Relaxed surfaces of TeBi2O4Pb2 (I4/mmm)

Miller indices refer to the conventional cell with roughly a = 4.0 Å, c = 22.7 Å. A slab's termination, or an adsorbate's site, needn't be the most stable one. Unless it was free, the lattice is the bulk crystal's, which may come from another functional.

A (001) slab (2 Bi, 4 O, 2 Pb and 1 Te atoms), relaxed in r2SCAN+rVV10:
9
Lattice="3.9778 0 0 0 3.9778 0 0 0 23.1539" pbc="T T F"
Pb 0 0 7.22
O 1.989 0 8.402
O 0 1.989 8.402
Bi 1.989 1.989 9.637
Te 0 0 11.577
Bi 1.989 1.989 13.517
O 1.989 0 14.752
O 0 1.989 14.752
Pb 0 0 15.934
